Cs2VPbBr6 (Fm-3m)

The formula and the starting structure were drawn at random, so another structure may well be more stable.

PBEsol: plane-wave DFT (VASP), gave the structure
HSE06: hybrid DFT (VASP), at the PBEsol geometry
PET-OMat-S: machine-learned potential, relaxed for itself
LAK: meta-GGA DFT (VASP), at the PBEsol geometry

Computing times, on virtual CPUs of a shared server
Method | k-points | One run
PBEsol (VASP) | 4×4×4 | 3 min on 2 CPUs
LAK (VASP) | 4×4×4 | 14 min on 2 CPUs
HSE06 (VASP) | 2×2×2 | 5.5 min on 4 CPUs
PET-OMat-S | n/a | under 1 s on 1 CPU
One run is the wall time to compute the 10-atom cell from scratch, at fixed geometry with those k-points, plus any analysis of its bands, orbitals and charges, which differs between methods.

Spin-orbit coupling is left out of the properties listed below, though the crystal holds Pb. The formation energy's elemental references include the Br2 molecule. The spins were started parallel, and another order may lie lower.

data_Cs2VPbBr6
_symmetry_space_group_name_H-M 'Fm-3m'
_symmetry_Int_Tables_number 225
_cell_length_a 11.063
_cell_length_b 11.063
_cell_length_c 11.063
_cell_angle_alpha 90
_cell_angle_beta 90
_cell_angle_gamma 90
loop_
_atom_site_label
_atom_site_fract_x
_atom_site_fract_y
_atom_site_fract_z
V1 0 0 0
Br1 0 0 0.2341
Cs1 0.25 0.25 0.25
Pb1 0 0 0.5

V has 6 Br at 2.59 Å; Pb has 6 Br at 2.94 Å.

At 0 K, PBEsol finds a vibration that is very soft or unstable.

Property | Method and value
Band gap (eV) | PBEsol gives 0.58, HSE06 gives 3.08, LAK gives 2.00
Formation energy (eV/atom) | PBEsol gives −1.363, PET-OMat-S gives −1.389
Spin moment per atom (μB) | PBEsol gives 0.30, HSE06 gives 0.30, LAK gives 0.30
Volume per atom (Å³) | PBEsol gives 33.85, PET-OMat-S gives 36.42
Bulk modulus (GPa) | PBEsol gives 28, PET-OMat-S gives 23
Shear modulus (GPa) | PBEsol gives 12, PET-OMat-S gives 11

In PBEsol the valence edge is mainly V d; the conduction edge is mainly V d.